Relaxed structures: BiZr on amorphous Al2O3

The learned potential PET-MAD made the oxide and the electrode by melting and quenching. DFT then relaxed the atoms toward forces of 0.1 eV/Å.

A periodic stack of oxide and electrode (Al58Bi21O87Zr20), relaxed in r2SCAN:
186
Lattice="10.5 0 0 0 10.5 0 0 0 27.8065" pbc="T T T"
O 8.447 2.295 0.199
Al 1.101 2.932 0.429
O 0.36 6.595 0.356
O 5.968 6.626 0.42
O 8.4 8.237 0.426
O 3.933 10.089 0.455
O 8.585 5.723 0.587
Al 7.994 10.04 0.554
O 2.885 2.412 0.732
Al 4.237 1.219 0.808
O 10.222 3.884 1.139
Al 4.665 5.69 1.122
O 1.35 9.324 1.125
Al 7.019 7.653 1.344
O 0.486 1.392 1.419
O 3.055 6.316 1.446
O 6.528 9.279 1.583
Al 10.02 5.548 1.744
Al 8.755 2.22 1.958
O 8.148 0.527 2.051
O 5.391 1.317 2.133
O 7.409 3.345 2.492
O 5.349 4.907 2.491
Al 1.575 9.39 2.839
Al 6.488 10.495 2.85
O 0.702 6.147 2.949
O 6.97 6.911 2.936
Al 7.258 5.062 3.09
Al 2.394 6.421 3.066
Al 0.565 1.193 3.223
Al 6.022 2.521 3.275
O 8.994 5.412 3.341
O 2.269 0.425 3.427
O 9.791 2.415 3.412
O 10.489 9.947 3.537
O 2.36 8.067 3.744
O 2.933 5.083 4.049
O 5.641 9.356 4.112
O 6.796 1.208 4.216
Al 4.755 4.853 4.179
O 4.665 3.052 4.261
Al 6.2 7.664 4.329
Al 10.207 6.062 4.459
O 6.598 4.618 4.689
O 4.858 6.582 4.759
O 0.975 1.847 5.078
Al 10.128 2.981 5.056
Al 2.229 0.659 5.214
O 0.068 7.629 5.239
Al 10.198 9.406 5.199
O 0.417 4.612 5.322
Al 2.071 8.107 5.584
Al 2.201 4.812 5.681
O 7.219 7.763 5.724
Al 4.947 9.945 5.689
O 3.874 0.886 5.802
Al 7.427 1.227 5.869
O 8.614 2.658 5.892
O 1.37 9.728 5.86
O 8.82 10.211 5.944
Al 4.502 2.58 5.975
O 3.824 8.645 6.149
Al 7.333 3.938 6.18
O 2.499 6.497 6.277
O 3.291 3.727 6.429
Al 4.274 6.931 6.444
O 6.197 2.581 6.522
O 6.394 10.37 6.612
Al 7.667 9.13 6.8
O 8.042 5.237 6.992
Al 7.183 6.68 7.381
O 5.458 6.439 7.518
O 7.903 8.097 8.123
Bi 4.811 2.734 10.414
Bi 7.588 5.662 10.444
Bi 7.815 0.17 10.569
Bi 2.269 5.725 10.834
Bi 5.253 7.967 10.758
Bi 10.001 3.198 10.997
Bi 2.643 0.416 11.086
Bi 10.331 8.401 11.055
Zr 7.257 2.892 12.284
Zr 5.071 5.279 12.295
Zr 5.438 0.19 12.413
Zr 10.335 0.568 12.456
Zr 2.252 3.229 12.497
Zr 9.941 5.837 12.52
Zr 2.738 8.089 12.681
Zr 7.59 8.181 12.736
Bi 4.783 2.743 14.143
Bi 7.394 5.361 14.126
Zr 2.464 0.469 14.255
Bi 7.969 0.549 14.336
Zr 9.966 3.114 14.277
Zr 10.484 8.505 14.27
Bi 1.69 5.75 14.609
Bi 5.174 8.545 14.678
Zr 4.575 5.602 15.619
Zr 2.255 3.105 15.951
Zr 9.537 5.794 15.983
Zr 7.158 3.015 16.099
Zr 2.558 8.306 16.116
Zr 5.171 0.62 16.223
Zr 10.318 0.498 16.331
Bi 2.552 0.467 17.529
Bi 10.108 3.329 17.539
Bi 10.344 8.19 17.528
Bi 7.594 0.156 17.776
Bi 4.421 3.317 17.926
Bi 6.942 5.541 17.915
Zr 1.724 5.736 17.961
Bi 4.29 7.226 18.3
Zr 7.098 2.629 19.35
O 1.679 5.932 20.101
Bi 9.815 1.508 20.264
O 9.434 7.384 20.512
O 5.695 1.802 20.731
O 7.548 4.07 20.934
O 4.626 4.423 20.92
Al 3.249 5.6 21.017
Al 0.324 6.595 21.126
Al 6.235 5.196 21.198
O 6.578 6.878 21.178
Al 8.107 7.836 21.477
O 7.011 9.269 21.473
Al 6.25 0.347 21.68
Al 9.109 3.725 21.759
O 3.879 7.095 21.934
O 10.257 5.092 22.021
Al 5.448 8.134 21.958
Al 5.315 2.968 22.117
O 4.753 9.864 22.218
O 1.011 7.556 22.487
O 2.416 5.101 22.57
O 6.715 1.509 22.911
O 5.909 4.582 22.959
O 8.669 7.511 23.182
O 4.18 2.264 23.276
Al 2.531 6.828 23.279
O 8.859 3.392 23.442
Al 0.859 4.8 23.391
O 6.002 7.605 23.579
Al 3.865 10.271 23.639
O 2.3 0.642 23.92
Al 7.842 2.166 24.044
Al 2.57 2.408 24.044
Al 5.479 5.945 23.979
Al 10.271 7.484 24.029
O 1.014 3.188 24.127
O 2.962 8.74 24.331
O 1.003 6.217 24.477
O 3.837 6.274 24.567
Al 7.558 7.561 24.624
O 10.47 9.254 24.579
Al 1.577 9.827 24.849
O 9.169 1.283 24.917
O 4.889 0.277 24.999
O 7.56 9.332 25.12
Al 4.953 2.034 25.203
O 6.652 2.425 25.331
O 6.63 6.059 25.348
Al 10.253 2.709 25.393
O 3.419 2.896 25.503
Al 9.124 10.098 25.477
O 9.134 7.25 25.631
Al 3.838 7.691 25.581
Al 6.06 9.832 25.982
O 9.584 4.104 26.11
O 5.224 8.378 26.233
O 1.717 10.069 26.553
O 0.674 1.959 26.769
Al 6.184 5.451 26.898
O 2.708 7.533 26.936
Al 6.855 2.225 27.146
O 6.863 0.348 27.18
O 5.005 2.163 27.233
Al 3.506 3.447 27.18
O 9.489 10.216 27.215
O 6.993 4.031 27.337
O 4.497 4.915 27.336
Al 9.341 7.029 27.349
O 1.963 4.401 27.446
Al 8.78 4.044 27.617
Al 0.543 0.356 27.733
Al 1.973 6.12 27.736
Al 2.637 9.145 27.754

A periodic stack of oxide and electrode (Al58Bi21O87Zr20), relaxed in r2SCAN:
186
Lattice="10.5 0 0 0 10.5 0 0 0 26.9622" pbc="T T T"
O 9.963 1.105 0.031
O 2.389 1.827 0.311
O 7.17 2.583 0.256
O 6.831 7.646 0.509
Al 2.164 8.055 0.737
O 2.184 9.882 0.748
Al 8.299 1.333 0.855
O 4.114 8.149 0.906
Al 0.314 10.048 1.006
O 5.154 3.782 1.054
Al 6.982 4.266 1.147
O 0.339 3.255 1.247
Al 1.437 4.747 1.288
O 2.259 6.441 1.501
O 0.498 8.35 1.664
Al 2.434 0.869 1.767
O 10.353 5.478 1.935
O 6.704 5.663 2.322
Al 7.174 7.344 2.255
O 8.702 0.753 2.419
O 7.995 3.641 2.449
O 0.852 0.569 2.524
Al 4.198 3.433 2.492
Al 9.723 3.896 2.467
Al 4.478 8.41 2.608
O 2.693 4.34 2.67
Al 10.432 7.056 2.687
O 3.734 1.69 2.767
O 6.186 8.624 3.034
O 8.73 7.494 3.087
Al 2.673 6.051 3.167
Al 9.976 1.125 3.545
O 4.133 6.929 3.506
O 3.672 9.66 3.569
O 10.132 2.894 3.871
O 5.243 3.793 3.895
Al 7.127 4.587 3.917
O 1.194 6.635 3.91
Al 4.239 0.765 4.191
O 8.877 5.251 4.405
O 5.981 0.601 4.699
Al 6.346 9.338 4.719
Al 8.368 6.947 4.849
O 6.676 6.219 4.891
O 9.719 0.314 5.135
Al 4.999 6.709 5.107
O 7.628 3.289 5.216
Al 9.498 3.834 5.297
Al 4.238 3.851 5.41
O 7.801 8.706 5.373
O 2.693 2.959 5.472
O 4.985 8.456 5.529
Al 3.314 9.159 5.451
O 3.407 0.416 5.732
O 3.97 5.498 5.734
Al 0.992 6.75 5.709
O 9.88 7.527 5.705
Al 6.64 1.967 5.854
O 2.074 8.123 5.88
Al 9.412 9.216 5.932
O 0.542 5.001 5.973
O 5.019 2.533 6.367
O 10.283 2.668 6.475
Al 1.369 3.583 6.555
Al 9.48 1.133 6.862
Al 3.347 1.844 6.914
O 7.693 1.278 7.086
O 9.744 9.953 7.488
O 2.421 3.149 7.883
Bi 2.377 6.467 8.787
Bi 5.268 9.27 9.079
Bi 2.314 0.454 9.158
Zr 7.328 1.112 9.302
Bi 5.359 3.463 9.552
Zr 9.999 9.536 9.633
Bi 10.032 2.545 9.65
Bi 7.965 6.941 9.67
Zr 2.444 3.638 10.072
Zr 4.916 6.537 10.615
Zr 0.19 6.37 10.83
Zr 7.821 4.24 11.017
Zr 2.298 8.664 11.008
Zr 4.419 0.921 11.228
Zr 7.408 9.307 11.424
Zr 10.11 1.15 12.281
Bi 7.067 1.544 12.366
Zr 0.067 4.096 12.391
Bi 2.668 5.821 12.488
Zr 5.127 4.041 12.615
Bi 10.221 8.72 12.766
Bi 4.786 8.822 12.884
Bi 2.427 2.199 12.996
Zr 7.82 6.512 13.119
Zr 8.078 3.567 14.069
Zr 2.37 9.971 14.426
Zr 5.108 1.884 14.705
Zr 8.268 10.491 14.703
Bi 10.331 5.67 14.922
Zr 0.157 2.11 15.182
Zr 2.667 4.299 15.251
Bi 5.737 5.097 15.497
Bi 3.089 7.348 15.719
Bi 8.05 7.8 16.182
Bi 5.73 9.982 16.515
Bi 0.058 9.722 16.625
Bi 2.856 1.51 16.812
Bi 7.618 2.218 16.824
Bi 0.012 4.165 17.457
Zr 4.921 3.46 17.901
Bi 2.719 5.546 18.141
Al 3.355 0.663 19.713
O 4.77 1.989 19.69
O 7.794 8.645 19.925
O 7.672 1.08 20.023
O 2.244 9.888 20
O 4.995 4.413 20.181
O 10.079 0.741 20.342
O 10.164 3.491 20.321
O 2.428 2.109 20.458
Al 9.055 2.173 20.526
Al 8.692 10.006 20.505
Al 6.013 1.034 20.589
O 4.811 10.204 20.552
Al 3.842 3.199 20.791
Al 0.832 10.139 20.892
Al 1.204 3.272 21.046
O 5.572 7.308 20.985
Al 7.428 7.36 20.962
O 2.481 4.505 21.339
O 7.401 5.501 21.274
Al 5.598 5.566 21.293
O 10.143 8.893 21.259
Al 4.704 8.763 21.546
O 6.177 1.582 22.239
O 8.463 2.732 22.174
O 8.315 10.285 22.27
Al 8.311 4.498 22.475
O 4.098 3.063 22.59
O 8.018 7.635 22.606
O 1.178 0.109 22.654
O 3.299 8.72 22.698
O 0.844 2.905 22.793
Al 3.324 4.62 22.873
Al 9.328 8.855 22.858
O 4.877 5.521 22.976
O 5.671 9.116 23.031
Al 7.822 1.26 23.128
O 9.72 5.084 23.386
Al 1.811 9.202 23.509
Al 0.539 1.402 23.662
Al 5.208 2.118 23.65
O 0.327 8.306 23.82
Al 0.615 4.213 23.946
Al 6.972 8.307 23.868
O 7.385 4.602 24.034
O 2.18 5.092 24.125
Al 4.266 9.598 24.08
O 4.098 0.872 24.221
O 9.407 1.029 24.24
O 6.689 1.278 24.572
Al 5.737 5.243 24.585
O 8.355 9.097 24.61
O 5.172 3.527 25.042
O 6.573 6.938 24.98
O 2.667 9.63 25.009
O 1.487 1.684 25.094
Al 8.858 4.799 25.129
O 10.242 3.694 25.434
Al 0.132 7.792 25.498
O 5.371 9.165 25.52
Al 9.104 10.419 25.647
O 9.389 6.553 25.67
Al 2.974 0.852 25.764
Al 2.663 5.73 25.77
O 4.397 6.183 25.768
Al 6.162 0.228 25.899
O 1.72 7.242 26.089
Al 7.783 6.801 26.289
O 10.26 9.259 26.38
Al 5.2 7.665 26.51
O 4.804 1.106 26.644
Al 0.79 2.565 26.606
Al 5.469 2.735 26.616
O 7.653 5.069 26.625
O 2.026 4.402 26.655
O 7.663 0.02 26.77

A periodic stack of oxide and electrode (Al58Bi21O87Zr20), relaxed in r2SCAN:
186
Lattice="10.5 0 0 0 10.5 0 0 0 28.1719" pbc="T T T"
O 8.735 8.6 0.19
O 1.046 0.863 0.311
O 6.518 0.218 0.364
O 8.693 2.103 0.522
O 6.149 7.593 0.519
Al 6.87 6.024 0.712
Al 9.809 7.327 0.843
Al 7.05 9.048 0.775
Al 10.216 1.59 1.175
Al 2.546 1.525 1.296
Al 3.769 6.111 1.319
O 5.353 5.154 1.404
Al 2.322 8.811 1.532
O 8.425 6.474 1.682
Al 7.513 1.083 1.752
O 0.809 7.749 1.822
O 3.542 2.856 2.014
O 6.407 2.311 2.26
O 2.474 5.306 2.317
O 3.581 7.712 2.26
O 2.643 10.446 2.263
O 1 2.231 2.373
Al 5.227 3.539 2.371
O 7.261 9.748 2.444
O 9.279 0.896 2.551
Al 1.309 6.433 3.063
Al 2.751 3.687 3.404
Al 8.537 6.044 3.363
O 10.281 5.65 3.543
Al 10.488 1.472 3.682
O 4.467 4.223 3.872
O 7.568 4.706 3.871
Al 2.63 0.318 4.004
Al 7.146 9.013 4.004
Al 3.867 7.831 4.092
O 8.354 7.642 4.215
O 5.742 7.986 4.314
O 2.979 1.996 4.43
O 1.972 7.442 4.357
O 0.904 0.174 4.529
O 9.931 2.759 4.685
O 1.715 4.451 4.701
O 3.619 9.541 4.686
Al 10.435 4.474 4.954
O 4.118 6.57 5.432
O 7.148 10.268 5.394
Al 4.636 4.865 5.478
O 5.686 2.451 5.642
Al 7.571 4.382 5.592
Al 3.99 2.202 5.905
O 9.079 5.466 5.851
Al 8.869 7.254 5.883
Al 5.749 7.18 5.978
Al 1.486 7.508 6.082
O 10.295 8.242 6.089
O 6.2 5.386 6.152
Al 0.468 9.938 6.151
Al 6.918 1.444 6.275
Al 9.821 2.362 6.488
O 8.08 2.814 6.458
O 3.577 3.855 6.514
Al 3.654 9.671 6.503
Al 1.941 4.502 6.551
O 7.401 7.806 6.706
O 1.992 9.109 6.718
O 10.023 0.694 6.812
O 3.707 0.82 6.848
O 0.43 3.662 6.768
O 5.071 8.676 6.904
Al 6.688 9.409 6.931
O 1.639 6.11 6.994
O 6.694 0.431 7.8
Zr 6.002 0.487 9.815
Bi 4.869 3.228 9.964
Bi 3.136 0.307 10.051
Bi 8.779 1.254 10.464
Bi 1.077 3.233 10.491
Bi 8.385 4.382 10.536
Bi 6.13 8.06 10.87
Bi 9.483 7.953 11.053
Zr 0.858 0.131 11.841
Bi 2.48 8.038 12.153
Zr 0.407 5.579 12.358
Zr 3.157 2.465 12.477
Zr 6.598 2.633 12.497
Zr 7.788 9.955 12.676
Zr 9.597 2.747 13.077
Zr 7.855 5.949 13.083
Bi 4.915 4.964 13.336
Bi 5.034 0.452 13.552
Zr 5.154 7.969 13.776
Zr 10.484 7.978 14.085
Bi 10.212 0.316 14.543
Bi 1.438 3.661 14.585
Zr 2.685 6.348 14.63
Zr 2.597 9.903 14.749
Bi 7.711 8.032 15.203
Bi 7.53 3.508 15.36
Zr 7.422 0.538 15.485
Zr 4.27 2.839 15.613
Zr 9.772 5.526 15.707
Zr 5.829 5.75 16.292
Zr 9.996 2.338 16.689
Bi 4.324 8.264 16.721
Bi 1.276 7.458 17.062
Zr 9.551 9.315 17.133
Zr 2.083 4.506 17.345
Bi 2.243 1.21 17.351
Bi 8.097 6.741 18.219
Bi 7.776 0.79 18.41
Bi 4.574 4.067 18.534
Zr 7.377 3.773 18.765
Bi 10.243 4.359 18.943
O 7.093 3.241 20.953
O 10.498 9.183 20.97
Al 8.818 10.022 20.98
O 9.82 0.995 21.233
Al 8.464 2.134 21.41
O 3.242 6.838 21.382
O 2.727 10.076 21.365
O 4.914 1.373 21.457
Al 0.898 0.129 21.643
O 1.622 1.914 21.624
O 7.029 5.97 21.586
O 5.412 8.849 21.565
O 7.503 0.593 21.683
O 3.99 3.947 21.679
O 9.928 6.151 21.727
Al 5.476 3.084 21.787
Al 3.558 8.496 21.756
Al 3.222 1.248 21.914
O 8.265 8.51 21.853
Al 8.502 5.139 22.026
Al 6.707 7.614 22.023
Al 9.983 7.852 21.977
Al 5.907 0.019 22.076
O 9.414 3.496 22.101
Al 3.135 5.345 22.28
Al 0.688 3.184 22.489
O 1.427 4.806 22.782
O 0.972 10.25 23.398
O 0.416 7.641 23.518
O 3.321 8.352 23.524
O 5.711 2.956 23.58
Al 0.093 5.865 23.605
O 3.27 1.358 23.685
O 5.675 0.042 23.798
O 8.701 5.574 23.777
O 6.285 7.507 23.787
O 4.035 5.606 23.898
O 0.645 2.548 24.128
Al 4.524 7.277 24.313
Al 1.681 8.69 24.355
Al 1.7 0.977 24.49
Al 4.842 1.58 24.532
Al 5.084 4.302 24.642
Al 7.424 6.395 24.728
O 0.333 5.297 25.347
O 6.258 5.314 25.353
Al 5.844 9.652 25.368
O 4.159 3.069 25.527
O 2.249 9.982 25.5
Al 0.537 3.395 25.72
O 2.082 7.342 25.721
O 4.71 8.247 25.832
O 8.584 6.986 25.968
O 7.408 9.414 25.956
O 5.092 0.603 26.052
O 1.551 1.754 26.17
O 9.438 3.612 26.509
Al 8.85 8.729 26.534
O 10.376 9.516 26.46
Al 2.967 2.724 26.74
Al 9.323 5.475 26.656
O 1.898 4.134 26.849
Al 1.583 5.929 26.751
Al 3.257 8.045 26.851
Al 1.315 10.336 26.992
O 6.404 2.723 27.279
Al 7.989 3.256 27.535
Al 5.479 1.329 27.599
O 7.887 5.037 27.806
O 0.042 6.262 27.763
O 3.098 6.516 27.877
O 3.672 1.683 28.001
O 2.479 9.174 27.988

A periodic stack of oxide and electrode (Al58Bi21O87Zr20), relaxed in r2SCAN:
186
Lattice="10.5 0 0 0 10.5 0 0 0 26.7067" pbc="T T T"
O 8.636 5.723 0.024
O 7.97 0.203 0.247
O 7.828 2.762 0.546
Al 4.626 5.012 0.532
Al 7.374 6.918 0.655
O 5.079 3.25 0.756
O 5.61 6.403 0.81
O 2.904 5.158 1.026
O 3.462 8.382 1.135
O 4.314 0.598 1.152
O 0.373 6.277 1.33
Al 1.812 7.502 1.268
Al 2.669 10.064 1.303
Al 0.495 1.987 1.398
Al 6.627 3.052 1.743
O 6.718 8.418 1.651
Al 8.232 0.607 1.899
O 1.886 1.022 2.02
O 1.298 3.397 1.955
Al 5.019 7.909 1.956
O 1.178 9.046 2.026
O 8.124 6.568 2.331
O 9.613 1.636 2.44
Al 1.858 4.998 2.547
O 6.704 1.358 2.556
O 8.928 9.642 2.62
Al 5.093 0.625 2.742
Al 9.794 6.172 2.753
O 6.429 4.323 2.872
O 2.266 6.745 2.905
Al 7.911 8.264 2.969
O 4.953 9.428 3.144
Al 2.445 2.387 3.162
O 4.884 6.858 3.493
Al 0.097 9.132 3.475
O 3.018 4.07 3.614
O 4.021 1.63 3.729
O 0.289 5.076 3.706
O 9.639 7.616 3.882
Al 6.139 5.634 3.955
Al 10.066 1.548 4.122
O 1.212 2.063 4.425
Al 3.1 7.189 4.385
O 7.196 8.299 4.638
O 10.211 10.387 4.699
Al 5.558 9.042 4.78
O 1.536 8.458 4.935
O 8.721 2.163 5.067
O 7.58 5.739 5.149
Al 3.608 4.439 5.248
O 5.727 0.25 5.295
O 5.258 4.994 5.425
Al 0.742 5.12 5.42
O 4.024 8.394 5.447
Al 4.402 1.602 5.525
O 2.464 5.811 5.477
Al 8.63 7.219 5.473
Al 7.146 1.321 5.747
O 5.985 2.617 5.875
O 2.91 0.576 6.091
O 3.271 2.959 6.108
Al 6.81 4.256 6.106
O 10.236 6.346 6.137
Al 2.692 9.362 6.095
Al 1.668 2.057 6.19
O 0.555 3.641 6.346
Al 0.55 7.867 6.396
Al 9.549 10.375 6.401
O 9.453 8.607 6.473
Al 9.486 2.804 6.657
O 8.032 0.46 6.897
O 0.096 1.29 6.947
O 8.139 3.765 7.099
O 1.713 8.685 7.439
Bi 5.051 7.663 8.714
Zr 2.324 8.711 9.489
Bi 2.75 1.394 9.673
Bi 6.439 2.373 9.763
Bi 8.046 6.271 9.862
Bi 7.973 9.58 9.962
Zr 0.024 0.529 10.238
Zr 5.142 10.256 10.244
Bi 0.991 5.676 10.449
Bi 4.667 4.784 10.721
Bi 9.029 3.102 11.161
Zr 10.258 8.258 11.529
Zr 5.994 7.557 11.714
Zr 1.423 2.942 12.065
Zr 4.526 2.229 12.25
Bi 2.781 7.422 12.3
Zr 2.085 10.329 12.273
Zr 7.741 0.696 12.662
Bi 5.011 9.965 13.227
Bi 8.536 6.471 13.332
Zr 5.91 5.234 13.624
Zr 0.71 5.726 13.771
Bi 3.161 4.157 14.131
Bi 0.152 1.116 14.175
Zr 8.774 3.629 14.196
Zr 0.318 8.699 14.627
Bi 6.104 2.454 14.803
Zr 7.052 8.511 14.758
Zr 3.124 1.14 15.039
Zr 4.001 7.624 15.043
Zr 8.231 0.687 15.801
Zr 0.766 3.5 15.873
Bi 6.117 6.046 16.551
Bi 1.616 6.33 16.666
Zr 9.068 5.953 16.903
Bi 2.399 9.417 17.069
Bi 5.579 9.705 17.114
Bi 8.633 3.092 17.35
Bi 9.14 8.864 17.256
Zr 0.263 0.907 17.475
Bi 2.884 2.498 17.677
O 9.262 5.982 19.071
O 10.478 0.681 19.643
Al 10.007 7.319 20.01
Al 8.827 4.717 20.23
O 1.04 8.258 20.163
O 2.826 0.176 20.287
Al 1.18 10.033 20.253
O 7.653 1.731 20.417
O 9.995 3.386 20.538
O 7.128 4.45 20.538
Al 9.351 1.678 20.573
Al 3.378 1.802 20.655
O 4.777 2.947 20.69
O 8.862 8.242 20.887
Al 6.504 2.86 20.991
O 0.611 5.962 20.983
O 6.077 7.315 21.022
O 2.389 3.264 21.145
Al 0.919 4.17 21.273
Al 1.93 7.205 21.434
O 3.209 5.871 21.506
O 3.378 8.307 21.619
Al 3.917 4.231 21.683
Al 7.346 8.454 21.695
Al 7.005 5.898 21.789
O 8.787 5.592 21.853
Al 4.576 7.014 21.996
O 1.209 10.223 22.05
Al 3.025 9.956 22.158
O 9.329 1.122 22.311
O 5.458 5.176 22.304
O 6.852 9.961 22.294
O 3.849 1.021 22.352
Al 7.606 0.875 22.849
O 6.436 2.246 22.761
Al 10.219 6.07 22.859
O 0.521 4.422 22.965
O 7.322 7.307 23.104
O 1.002 7.393 23.077
Al 0.204 0.517 23.204
Al 4.787 2.016 23.439
O 4.054 3.608 23.406
O 4.702 6.934 23.847
O 2.943 9.358 23.932
O 0.864 1.937 24.1
Al 4.915 5.114 24.106
Al 0.126 3.542 24.409
O 9.575 5.976 24.513
Al 6.315 7.434 24.542
Al 1.399 8.481 24.487
O 7.899 0.64 24.623
O 0.43 10.004 24.641
O 8.914 3.314 24.879
O 6.547 5.406 24.873
O 4.641 1.234 25.064
Al 4.031 9.991 25.141
Al 8.217 4.967 25.186
O 5.604 9.215 25.155
Al 1.282 0.965 25.567
O 3.958 4.834 25.597
Al 7.264 9.742 25.68
O 0.807 4.55 25.753
O 7.538 7.958 25.839
Al 8.544 1.779 25.979
O 1.188 7.496 26.024
Al 10.405 6.131 26.194
O 2.542 10.337 26.223
O 2.518 2.446 26.271
Al 2.415 4.217 26.278
O 10.378 1.544 26.532
Al 4.165 1.91 26.668

A periodic stack of oxide and electrode (Al58Bi21O87Zr20), relaxed in r2SCAN:
186
Lattice="10.5 0 0 0 10.5 0 0 0 26.6185" pbc="T T T"
O 7.929 8.196 0.102
Al 10.287 3.118 0.402
O 2.315 5.721 0.516
O 7.309 5.464 0.693
Al 0.658 6.126 0.671
O 1.579 3.001 1.048
O 4.648 1.504 1.186
O 9.467 1.682 1.184
O 4.533 4.408 1.163
O 6.92 2.971 1.324
O 10.231 4.71 1.307
O 2.916 9.37 1.333
O 7.047 10.498 1.422
Al 5.261 10.202 1.495
Al 10.347 0.146 1.551
Al 7.796 1.527 1.756
O 0.662 7.504 1.842
Al 7.621 8.796 1.778
Al 3.223 5.329 1.938
Al 5.261 2.97 1.968
O 5.845 8.438 2.037
O 1.266 0.826 2.251
O 9.337 9.397 2.329
Al 2.212 8.132 2.381
Al 7.333 5.691 2.463
O 8.149 7.253 2.645
O 3.465 6.956 2.691
Al 1.739 2.654 2.797
Al 2.8 0.142 2.881
Al 9.94 4.485 3.054
Al 9.809 7.677 3.1
O 4.566 10.337 3.203
O 2.547 4.385 3.287
O 8.217 4.382 3.279
Al 5.077 7.452 3.309
O 5.855 5.865 3.416
O 7.809 1.637 3.468
O 2.925 1.727 3.733
O 0.224 3.046 3.687
O 5.678 3.222 3.661
O 10.299 6.003 3.698
O 1.939 9.268 3.721
Al 7.466 3.19 4.394
Al 5.204 4.534 4.81
O 10.199 8.115 4.795
Al 5.233 10.103 4.85
O 10.043 0.378 4.874
Al 8.286 0.734 4.911
O 5.035 8.323 4.88
Al 0.688 9.517 5.03
Al 2.671 4.878 5.114
Al 10.459 2.127 5.251
O 4.122 5.925 5.329
O 6.853 10.416 5.298
Al 10.401 6.408 5.438
Al 3.093 1.94 5.488
O 8.716 2.409 5.566
O 3.799 3.542 5.58
O 6.729 4.265 5.681
O 1.345 5.59 5.851
O 3.974 0.382 5.978
O 1.468 2.114 6.04
O 9.004 5.943 6.273
Al 4.835 7.243 6.305
O 1.528 9.484 6.479
Al 7.454 5.506 6.708
O 6.239 6.637 7.052
Al 3.061 9.765 7.091
O 3.913 8.242 7.488
Bi 0.656 6.969 8.731
Bi 9.448 4.003 8.802
Bi 1.541 0.01 9.385
Zr 3.404 7.692 9.527
Bi 7.69 1.597 9.567
Bi 5.208 5.314 9.831
Bi 2.609 3.024 10.435
Bi 5.023 9.722 10.814
Zr 0.444 5.242 11.127
Zr 10.345 1.655 11.165
Zr 7.561 4.277 11.18
Zr 0.511 8.481 11.308
Zr 5.341 2.074 11.564
Zr 7.823 10.006 11.73
Bi 8.543 7.04 11.941
Zr 5.677 7.224 12.291
Zr 2.673 0.522 12.535
Bi 2.573 6.856 12.684
Bi 9.702 3.724 13.306
Zr 2.556 3.619 13.541
Bi 5.63 4.173 13.507
Bi 10.239 10.235 13.523
Zr 7.698 1.62 14.013
Bi 4.775 9.392 14.424
Zr 7.746 8.659 14.562
Zr 0.77 5.774 14.836
Zr 7.893 5.568 14.893
Zr 4.288 6.225 15.034
Zr 0.7 1.932 15.173
Zr 1.889 8.957 15.155
Zr 4.043 1.667 15.252
Bi 6.699 3.053 16.501
Bi 8.72 0.678 16.757
Bi 9.692 7.741 16.828
Zr 2.383 3.777 16.924
Bi 6.452 7.123 17.047
Bi 9.852 4.386 17.193
Bi 2.387 6.735 17.259
Bi 1.815 0.514 17.479
Zr 4.181 8.963 17.557
Bi 4.784 1.326 18.196
O 2.612 3.748 19.211
O 4.178 8.459 19.577
Al 9.1 4.135 20.039
O 7.507 4.808 20.01
O 7.266 9.908 20.115
Al 1.911 2.379 20.176
Al 2.827 5.199 20.223
O 9.844 8.122 20.292
Al 5.73 9.015 20.277
O 8.577 2.362 20.376
O 6.678 7.474 20.399
O 0.361 3.274 20.477
O 2.079 6.825 20.482
Al 8.222 8.437 20.644
O 0.917 0.89 20.708
Al 6.279 5.747 20.7
O 4.499 5.469 20.755
Al 7.526 1.019 20.896
O 10.035 5.433 21.12
Al 0.376 7.014 21.085
Al 3.425 7.973 21.195
Al 9.999 1.781 21.313
O 6.052 1.463 21.62
O 3.041 1.715 21.613
O 4.943 9.306 21.795
O 8.949 0.414 21.899
O 2.273 4.575 21.899
O 2.316 9.154 21.884
Al 1.934 0.349 22.01
Al 0.51 4.308 22.154
Al 4.621 1.947 22.422
O 8.052 8.366 22.417
O 6.533 5.708 22.543
Al 3.779 5.162 22.696
O 3.682 7.013 22.697
O 10.482 2.688 22.799
O 4.884 3.656 22.845
O 0.596 7.296 22.915
Al 7.013 7.254 23.281
Al 8.751 9.845 23.324
Al 5.502 9.848 23.373
Al 6.474 4.17 23.481
Al 1.65 8.626 23.464
O 7.866 3.057 23.552
O 1.141 10.402 23.588
O 10.25 4.95 23.784
O 7.108 10.413 23.789
O 4.605 0.845 23.897
O 5.672 8.16 24.024
Al 9.868 6.674 24.189
Al 9.644 3.313 24.251
Al 7.616 1.474 24.405
O 9.617 8.688 24.364
O 9.269 0.879 24.543
O 3.647 5.429 24.476
Al 4.173 7.192 24.519
O 7.987 6.578 24.601
O 2.812 8.452 24.887
Al 0.46 0.622 25.107
O 6.147 4.458 25.206
O 0.611 2.511 25.427
O 6.578 1.959 25.682
O 3.837 2.943 25.666
Al 4.898 1.408 25.781
O 2.221 0.657 25.867
O 8.925 3.548 25.903
Al 4.471 4.789 25.917
O 10.389 6.92 25.929
O 5.14 6.66 26.022
Al 6.944 6.754 26.131
Al 9.554 8.519 26.088
Al 2.278 2.395 26.186
Al 3.099 9.665 26.208
O 4.796 10.119 26.278
Al 7.254 3.785 26.42
O 0.003 9.957 26.524
